Relaxed structures: amorphous Zr69W19B7P5

A learned potential made each cell by melting and quenching, and DFT then relaxed it at 0 K.

A cell of the glass, with its volume free (7 B, 5 P, 19 W and 69 Zr atoms), relaxed in r2SCAN:
100
Lattice="12.6702 0 0 0 12.6702 0 0 0 12.6702" pbc="T T T"
Zr 12.099 2.25 0.128
W 11.941 12.016 0.702
W 4.514 12.43 0.717
Zr 0.815 5.045 0.821
Zr 7.611 6.25 0.824
Zr 0.349 8.617 0.835
Zr 5.737 9.223 0.838
P 3.508 4.468 0.938
Zr 1.919 11.341 1.129
Zr 10.182 7.86 1.194
Zr 8.643 10.847 1.339
Zr 7.39 1.253 1.373
B 10.974 4.083 1.394
B 9.78 5.346 1.472
Zr 2.358 1.99 1.727
W 2.992 8.832 2.045
B 4.16 10.736 1.997
P 5.021 1.424 2.435
Zr 5.757 3.932 2.428
Zr 4.611 6.692 2.486
Zr 9.976 0.663 2.583
W 7.733 8.521 2.586
W 11.139 10.298 2.557
W 6.203 11.762 2.652
B 9.151 6.315 2.831
W 12.342 2.923 2.858
W 1.282 7.205 2.936
W 0.119 0.369 2.973
Zr 11.544 5.796 3.133
B 11.992 8.313 3.085
Zr 9.035 3.781 3.2
Zr 2.25 4.595 3.596
Zr 3.517 12.405 3.837
Zr 5.083 9.484 3.858
Zr 1.105 10.082 3.862
W 4.056 2.595 4.401
Zr 7.179 6.281 4.394
Zr 9.736 8.25 4.385
Zr 8.23 10.925 4.463
Zr 6.751 1.486 4.55
Zr 10.875 2.06 4.93
W 4.7 5.055 4.962
W 2.892 7.281 4.958
B 5.124 7.349 5.043
Zr 11.112 11.462 5.046
Zr 1.399 1.722 5.149
W 9.831 5.656 5.413
Zr 12.358 7.948 5.564
Zr 12.37 4.562 5.841
B 4.599 8.683 6.049
W 6.811 8.697 6.06
Zr 5.796 11.554 6.139
Zr 8.966 0.464 6.65
W 4.257 1.52 6.655
Zr 2.331 9.29 6.745
W 3.147 11.904 6.749
Zr 6.384 3.818 6.752
Zr 2.757 4.035 6.924
Zr 0.372 11.835 7.024
Zr 9.44 3.607 7.236
Zr 9.544 9.555 7.169
Zr 4.629 6.719 7.358
Zr 11.873 1.904 7.52
Zr 7.965 6.495 7.498
P 6.547 1.146 7.552
Zr 1.408 6.635 7.652
Zr 10.92 6.179 8.241
Zr 4.887 9.742 8.306
Zr 1.979 1.468 8.553
P 7.431 8.782 8.623
Zr 12.438 9.376 8.78
Zr 7.528 11.397 8.827
Zr 10.302 11.985 8.868
P 5.97 5.252 9.097
W 2.268 11.135 9.135
Zr 4.742 2.927 9.339
Zr 4.758 12.648 9.277
Zr 0.199 4.172 9.372
W 2.768 8.349 9.593
Zr 3.243 5.641 9.799
Zr 9.67 7.957 9.94
Zr 7.578 1.833 9.967
Zr 10.424 2.592 10.141
Zr 8.373 4.961 10.133
Zr 5.746 7.557 10.413
Zr 12.467 12.583 10.398
Zr 0.353 7.089 10.726
W 1.168 10.069 11.25
Zr 2.299 3.41 11.392
Zr 3.981 10.234 11.418
Zr 2.551 0.436 11.474
Zr 10.938 10.026 11.518
Zr 7.948 9.122 11.749
Zr 6.695 11.99 11.738
Zr 9.644 0.216 11.872
Zr 5.576 4.882 11.876
Zr 10.831 5.368 11.902
Zr 4.984 2.238 12.399
Zr 3.079 7.206 12.387
Zr 8.724 3.331 12.669

A cell of the glass, with its volume free (7 B, 5 P, 19 W and 69 Zr atoms), relaxed in r2SCAN:
100
Lattice="12.6252 0 0 0 12.6252 0 0 0 12.6252" pbc="T T T"
W 8.622 0.383 0.29
Zr 6.13 3.029 0.258
Zr 0.972 12.184 0.302
B 1.696 4.342 0.389
Zr 2.167 6.601 0.493
Zr 1.804 9.56 0.586
W 7.367 10.739 0.556
Zr 10.941 10.113 0.919
Zr 10.962 1.587 1.302
W 4.997 5.537 1.434
Zr 5.861 0.458 1.569
Zr 4.236 8.638 1.693
Zr 7.726 5.519 1.841
Zr 3.256 2.998 1.868
P 0.944 1.483 2.096
W 10.288 4.428 2.284
Zr 8.155 2.446 2.423
Zr 11.674 7.051 2.38
Zr 8.425 8.79 2.375
Zr 3.072 11.834 2.421
Zr 0.423 4.079 2.589
Zr 9.077 11.924 2.865
Zr 6.056 10.7 3.258
Zr 12.413 11.886 3.282
Zr 3.14 6.203 3.499
Zr 1.417 9.098 3.519
W 10.898 9.557 3.78
Zr 6.043 7.008 3.853
Zr 5.413 3.929 3.958
Zr 4.49 0.756 4.218
Zr 10.656 1.992 4.225
Zr 9.204 7.001 4.453
Zr 1.54 1.41 4.587
W 4.131 9.007 4.61
B 8.917 9.626 4.627
W 11.067 4.773 4.802
Zr 8.358 4.204 5.014
Zr 7.2 1.231 5.074
W 1.071 5.546 5.109
Zr 11.858 7.514 5.396
W 2.821 3.78 5.628
Zr 2.883 11.209 5.664
Zr 6.908 9.184 5.8
Zr 9.262 11.673 5.907
W 11.789 0.287 6.015
W 2.058 8.139 6.097
Zr 12.599 10.3 6.076
W 5.722 11.715 6.231
Zr 4.183 6.346 6.467
Zr 0.024 3.005 6.596
Zr 4.3 1.593 6.87
Zr 9.715 2.269 7.081
Zr 6.06 3.858 7.15
Zr 7.524 6.392 7.171
Zr 9.537 8.859 7.318
Zr 1.415 0.283 7.477
Zr 4.501 9.368 7.516
B 3.681 4.238 7.64
Zr 10.562 5.612 7.665
W 7.03 1.298 7.895
Zr 1.362 5.407 7.909
B 11.679 1.132 8.17
Zr 12.609 8.133 8.165
Zr 7.357 11.186 8.402
P 2.637 7.745 8.493
Zr 11.109 11.288 8.52
W 1.968 10.185 8.64
Zr 2.54 2.807 9.187
Zr 8.424 3.917 9.246
Zr 4.265 12.048 9.164
Zr 6.553 8.257 9.258
Zr 11.658 3.27 9.625
Zr 4.044 5.753 9.598
Zr 9.231 1.021 9.655
B 12.152 5.801 9.725
Zr 5.472 2.687 9.856
W 8.622 6.703 9.856
Zr 0.913 0.366 10.021
Zr 10.841 7.853 10.212
B 10.447 5.362 10.254
W 1.18 7.353 10.561
W 1.462 4.793 10.786
Zr 3.821 8.778 10.847
P 6.194 10.299 10.819
Zr 0.11 10.059 10.854
Zr 8.923 10.212 10.881
P 2.562 11.141 11.008
Zr 6.686 0.251 11.125
Zr 6.593 5.477 11.279
Zr 11.005 12.537 11.447
Zr 3.716 1.065 11.895
W 3.771 4.154 11.907
Zr 9.315 3.526 12.128
Zr 0.755 2.41 12.205
B 4.485 6.552 12.169
Zr 11.942 5.2 12.329
Zr 6.536 8.131 12.476
Zr 9.481 6.97 12.603
P 12.285 7.891 12.556
W 4.6 11.008 12.593

A cell of the glass, with its volume free (7 B, 5 P, 19 W and 69 Zr atoms), relaxed in r2SCAN:
100
Lattice="12.6555 0 0 0 12.6555 0 0 0 12.6555" pbc="T T T"
Zr 10.813 7.794 0.179
W 6.006 8.333 0.201
Zr 9.455 11.289 0.242
Zr 7.769 1.307 0.535
Zr 6.096 3.741 0.626
Zr 8.136 6.144 0.632
Zr 3.96 6.092 0.658
Zr 2.677 12.08 0.813
Zr 12.039 12.526 0.832
Zr 1.084 7.385 0.926
W 6.184 11.409 0.929
W 2.865 2.825 1.142
W 9.43 3.672 1.305
B 11.121 10.009 1.342
W 12.142 2.66 1.433
Zr 3.821 9.222 1.513
B 1.319 1.32 1.64
Zr 8.341 9.06 1.783
P 1.841 5.037 2.06
Zr 11.737 5.313 2.117
Zr 5.108 1.013 2.271
Zr 0.755 10.103 2.275
W 10.006 1.473 2.437
B 2.611 0.969 2.91
Zr 6.114 7.009 2.965
Zr 11.269 8.097 3.079
W 5.845 10.042 3.139
Zr 4.104 4.199 3.209
Zr 7.777 12.347 3.198
W 0.531 0.034 3.273
Zr 7.328 3.245 3.403
Zr 10.591 11.197 3.489
Zr 3.195 7.16 3.555
Zr 1.11 2.878 3.673
Zr 8.943 6.242 3.661
Zr 3.378 11.296 3.748
W 10.479 3.808 4.159
B 6.397 1.306 4.535
W 4.079 1.789 4.599
Zr 0.949 5.68 4.673
Zr 7.924 9.366 4.743
B 1.207 11.059 4.662
Zr 0.987 8.725 4.902
Zr 11.402 1.411 5.029
W 1.918 0.488 5.351
Zr 5.22 5.485 5.517
Zr 5.058 8.739 5.518
W 10.559 9.005 5.482
Zr 8.529 1.464 5.636
B 7.107 7.073 5.566
Zr 5.843 11.929 5.699
Zr 10.957 6.026 6.047
P 12.436 3.731 6.089
Zr 8.256 4.817 6.106
Zr 2.633 3.655 6.257
Zr 12.173 11.465 6.417
Zr 5.886 2.606 6.587
Zr 2.333 10.689 6.817
Zr 9.231 11.234 6.814
Zr 2.899 6.944 6.895
W 8.782 7.852 6.876
P 10.558 0.804 7.45
Zr 3.557 0.836 7.488
Zr 12.231 8.24 7.516
Zr 0.58 1.513 7.695
Zr 6.285 6.834 7.983
Zr 10.478 3.338 8.107
W 4.52 4.63 8.267
W 7.499 4.033 8.449
Zr 0.509 5.127 8.36
Zr 7.215 9.758 8.418
Zr 4.303 9.542 8.568
Zr 8.309 1.239 8.777
Zr 5.626 12.217 8.872
Zr 9.595 6.248 9.03
W 1.799 8.647 8.983
W 0.242 10.677 9.08
Zr 2.594 2.99 9.429
Zr 10.293 9.707 9.428
Zr 11.355 0.103 9.871
Zr 5.747 2.496 9.891
P 12.466 2.967 9.948
Zr 3.287 6.336 10
Zr 2.632 11.806 10.127
Zr 12.472 7.461 10.417
P 5.53 8.141 10.353
Zr 7.893 11.775 10.754
Zr 6.141 5.645 10.858
Zr 8.441 3.758 10.996
Zr 8.191 8.309 11.085
W 5.37 10.485 11.18
Zr 11.073 4.89 11.455
Zr 2.953 8.904 11.48
W 3.927 3.837 11.558
Zr 1.247 1.57 11.797
Zr 10.587 1.946 11.832
Zr 0.116 10.224 11.781
Zr 4.791 0.826 11.883
Zr 1.268 4.637 12.004
B 7.353 10.074 12.399

A cell of the glass, with its volume free (7 B, 5 P, 19 W and 69 Zr atoms), relaxed in r2SCAN:
100
Lattice="12.6704 0 0 0 12.6704 0 0 0 12.6704" pbc="T T T"
Zr 5.698 10.612 0.245
W 2.175 2.586 0.313
W 11.351 10.386 0.667
Zr 0.91 0.28 0.762
Zr 1.028 5.713 0.809
Zr 8.817 3.186 0.875
Zr 8.654 8.829 0.973
W 4.368 0.882 1.178
Zr 3.924 4.679 1.253
Zr 0.886 8.711 1.306
Zr 10.577 0.591 1.448
Zr 7.635 12.614 1.522
Zr 12.491 3.182 1.735
Zr 10.104 5.745 1.981
Zr 6.857 5.854 2.103
Zr 3.003 10.883 2.227
Zr 6.018 2.666 2.383
Zr 5.666 8.599 2.617
W 0.073 10.993 2.948
Zr 3.159 7.059 2.988
W 10.095 11.122 2.974
B 1.372 0.003 3.082
P 10.236 2.728 3.13
Zr 11.154 8.484 3.071
W 7.625 10.374 3.1
Zr 2.759 1.866 3.166
W 0.305 6.396 3.673
Zr 5.398 12.13 3.734
W 1.847 4.496 3.916
Zr 8.4 1.044 4.041
Zr 8.412 7.798 4.18
Zr 12.116 0.916 4.328
Zr 8.242 4.345 4.274
Zr 4.715 4.63 4.329
W 1.3 8.92 4.274
P 10.473 6.255 4.466
Zr 11.727 4.043 4.866
Zr 4.205 9.475 5.019
Zr 2.114 11.851 5.189
Zr 4.697 1.842 5.626
Zr 11.969 10.365 5.649
Zr 7.145 10.213 5.738
Zr 6.243 6.641 5.755
Zr 2.731 6.653 5.817
Zr 9.695 11.971 5.879
B 0.817 5.217 5.988
Zr 12.085 7.222 6.352
Zr 1.75 2.985 6.542
B 12.124 2.324 6.632
Zr 9.775 2.441 6.719
Zr 9.366 5.579 6.783
Zr 1.869 9.271 6.999
Zr 7.178 0.62 7.058
Zr 4.788 11.622 7.088
Zr 6.824 3.609 7.187
P 2.619 0.628 7.349
Zr 12.595 12.63 7.499
Zr 4.319 4.939 7.639
W 11.92 4.451 7.65
Zr 8.634 8.133 7.717
Zr 5.559 8.685 7.965
W 1.459 5.782 8.22
W 7.498 10.839 8.326
Zr 10.29 10.443 8.545
Zr 4.556 1.88 8.595
B 0.695 7.707 8.598
W 11.711 2.124 8.894
Zr 2.567 11.257 9.02
P 2.464 3.663 9.113
Zr 9.473 0.538 9.283
Zr 6.901 6.016 9.253
Zr 11.143 6.847 9.277
W 0.135 9.552 9.367
B 5.606 4.034 9.531
Zr 3.085 8.025 9.46
Zr 9.821 4.07 9.665
Zr 1.516 1.432 10.035
Zr 6.175 12.249 10.137
Zr 7.465 2.614 10.183
Zr 0.287 4.395 10.51
Zr 7.72 9.109 10.468
W 4.849 9.835 10.48
Zr 3.594 5.468 10.729
Zr 12.113 11.836 10.728
W 0.878 7.421 11.012
W 10.491 9.042 10.994
Zr 4.212 2.74 11.358
Zr 3.586 12.567 11.625
Zr 11.192 1.942 11.677
Zr 8.894 6.326 11.679
B 12.524 9.355 11.713
Zr 2.053 10.253 11.692
Zr 9.099 11.501 11.786
Zr 5.918 7.469 11.963
Zr 6.395 4.584 12.059
B 8.811 1.237 12.153
W 6.5 1.353 12.369
P 10.956 4.598 12.416
W 11.405 7.326 12.621
Zr 3.346 7.813 12.646

A cell of the glass, with its volume free (7 B, 5 P, 19 W and 69 Zr atoms), relaxed in r2SCAN:
100
Lattice="12.6445 0 0 0 12.6445 0 0 0 12.6445" pbc="T T T"
Zr 10.77 1.062 0.066
P 11.73 3.538 0.096
Zr 10.54 7.829 0.172
Zr 3.503 2.033 0.285
Zr 2.702 5.813 0.343
W 0.509 10.438 0.357
W 7.799 2.282 0.523
Zr 5.825 9.846 0.486
W 3.464 11.721 0.647
Zr 7.605 7.238 0.673
Zr 5.58 4.271 0.796
P 8.703 9.69 0.883
B 12.586 12.53 1.25
P 5.023 6.981 1.277
W 0.672 2.114 1.432
Zr 3.024 8.949 1.397
Zr 5.901 0.424 1.642
Zr 12.248 5.424 1.866
P 9.479 5.877 1.989
Zr 0.234 8.484 2.207
Zr 10.765 11.004 2.17
Zr 10.138 3.108 2.297
W 2.359 3.771 2.39
Zr 1.53 11.407 2.772
Zr 8.791 0.539 3.115
Zr 9.729 8.136 3.148
Zr 7.432 10.665 3.125
Zr 3.379 1.124 3.192
Zr 6.994 5.643 3.221
Zr 3.095 6.297 3.183
W 4.492 10.934 3.209
Zr 7.032 2.837 3.271
Zr 5.585 8.359 3.444
Zr 12.059 0.885 3.548
B 1.254 4.87 3.893
W 12.07 3.677 4.201
Zr 4.462 3.69 4.562
Zr 9.83 5.303 4.572
Zr 12.604 6.845 4.733
Zr 5.85 0.485 4.836
Zr 2.625 8.983 4.84
Zr 12.255 10.199 4.845
Zr 1.663 2.623 5.217
W 3.048 11.801 5.307
Zr 9.311 2.463 5.392
W 10.544 12.348 5.445
Zr 9.3 9.787 5.46
Zr 7.686 7.22 5.568
Zr 4.762 6.681 5.734
W 6.773 4.396 5.894
W 1.952 5.643 5.939
Zr 5.453 10.026 6.023
P 11.854 1.878 6.112
W 3.634 1.312 6.586
Zr 8.023 12.313 6.55
Zr 11.706 4.449 6.913
Zr 0.5 12.32 6.892
Zr 10.34 7.328 6.992
Zr 0.403 8.764 7.284
Zr 3.519 4.207 7.497
W 5.259 12.371 7.737
Zr 8.786 4.566 7.76
Zr 6.375 2.387 7.94
Zr 7.884 8.989 7.942
Zr 2.912 10.751 7.96
Zr 9.998 1.351 8.073
Zr 3.312 7.584 8.082
Zr 10.494 10.836 8.211
Zr 1.096 2.328 8.271
Zr 6.094 6.004 8.375
Zr 0.8 5.869 8.763
B 10.898 5.856 8.849
B 1.426 12.382 9.204
Zr 5.454 9.514 9.347
B 1.284 8.358 9.52
Zr 7.517 11.996 9.494
Zr 3.497 0.893 9.621
W 0.43 10.518 9.647
Zr 11.322 8.24 9.719
Zr 11.921 0.529 9.849
Zr 11.147 3.624 9.995
B 8.873 4.089 10.129
Zr 8.799 6.493 10.146
Zr 4.16 4.161 10.366
B 9.651 0.037 10.536
W 8.639 2.004 10.603
W 2.669 6.668 10.569
W 6.854 4.382 10.76
Zr 8.12 9.242 10.952
Zr 2.919 9.774 11.026
Zr 5.979 1.682 11.104
Zr 5.398 6.966 11.263
W 5.1 11.708 11.261
Zr 1.334 3.419 11.429
Zr 12.047 5.843 11.387
Zr 10.782 10.762 11.522
Zr 1.316 0.113 11.82
W 0.797 8.132 11.813
Zr 9.22 4.482 12.485
Zr 8.103 12.167 12.54

A cell of the glass, with its volume free (7 B, 5 P, 19 W and 69 Zr atoms), relaxed in r2SCAN:
100
Lattice="12.6283 0 0 0 12.6283 0 0 0 12.6283" pbc="T T T"
Zr 12.119 10.614 0.046
Zr 6.355 11.512 0.102
Zr 4.269 2.887 0.204
Zr 3.317 12.477 0.322
Zr 1.27 2.751 0.482
W 5.168 8.377 0.509
Zr 2.176 9.032 0.997
Zr 7.608 3.5 1.083
Zr 9.618 6.129 1.202
Zr 3.089 5.749 1.318
Zr 8.826 0.392 1.437
Zr 8.206 9.459 1.633
Zr 6.468 6.67 2.011
Zr 0.945 12.159 2.02
B 2.744 1.493 2.073
Zr 11.824 8.148 2.106
Zr 5.326 1.117 2.353
P 11.237 0.762 2.538
Zr 0.119 4.824 2.542
Zr 4.716 10.528 2.483
W 5.506 3.987 2.614
Zr 10.269 3.198 2.673
P 4.06 7.957 2.826
P 7.03 11.761 2.775
Zr 10.831 10.83 2.94
W 3.201 3.339 3.099
W 9.191 7.898 3.521
Zr 0.605 2.028 3.659
Zr 8.008 5.114 3.832
Zr 1.51 7.132 3.815
Zr 1.293 9.95 3.905
Zr 7.81 1.831 4.026
Zr 3.034 0.072 4.116
W 10.799 5.93 4.123
Zr 4.49 5.891 4.417
Zr 6.615 8.225 4.714
Zr 8.488 10.685 4.742
B 11.857 3.898 4.752
Zr 10.519 0.679 5.015
Zr 5.664 12.006 5.078
Zr 11.419 8.773 5.158
Zr 5.425 2.577 5.289
Zr 1.721 4.236 5.281
Zr 3.868 9.329 5.363
Zr 0.489 12.168 5.72
Zr 9.71 3.672 5.935
Zr 9.226 7.146 6.372
W 8.098 0.38 6.488
Zr 6.864 5.291 6.552
Zr 12.079 5.85 6.635
W 12.334 2.646 6.717
Zr 2.348 6.863 6.654
P 4.985 7.259 6.812
Zr 2.709 1.615 7.038
Zr 4.185 4.43 6.982
W 3.2 11.529 7.042
Zr 1.004 9.495 7.204
Zr 6.688 10.082 7.223
Zr 10.565 10.939 7.263
W 10.522 1.188 7.815
Zr 5.579 0.639 7.854
P 11.304 8.24 7.853
Zr 7.746 2.719 8.136
Zr 1.561 4.225 8.37
Zr 0.687 12.436 8.529
W 11.01 4.044 8.638
Zr 3.897 9.176 8.6
Zr 6.722 7.026 8.998
Zr 9.038 9.168 9.144
Zr 8.253 12.314 9.152
Zr 3.792 6.238 9.354
Zr 0.694 7.151 9.471
Zr 5.021 3.453 9.552
Zr 10.209 6.451 9.754
W 11.705 9.542 9.949
Zr 4.036 12.254 9.935
W 9.724 2.088 10.13
Zr 12.613 2.323 10.058
Zr 6.431 9.99 10.139
W 11.001 12.142 10.095
B 12.499 4.875 10.216
Zr 1.692 10.224 10.419
W 2.787 2.115 10.479
Zr 7.953 4.391 10.721
B 5.07 7.942 10.809
W 2.18 4.566 11.133
Zr 6.743 1.539 11.167
W 1.165 0.209 11.352
W 2.79 7.557 11.492
B 9.085 0.511 11.555
B 0.503 8.508 11.645
W 4.157 9.998 11.613
Zr 7.743 7.643 11.716
Zr 9.287 10.707 11.804
Zr 5.311 5.672 11.919
W 10.808 8.147 11.928
Zr 10.817 4.029 11.986
B 9.01 2.162 12.221
Zr 0.271 6.229 12.42
Zr 11.285 1.042 12.591
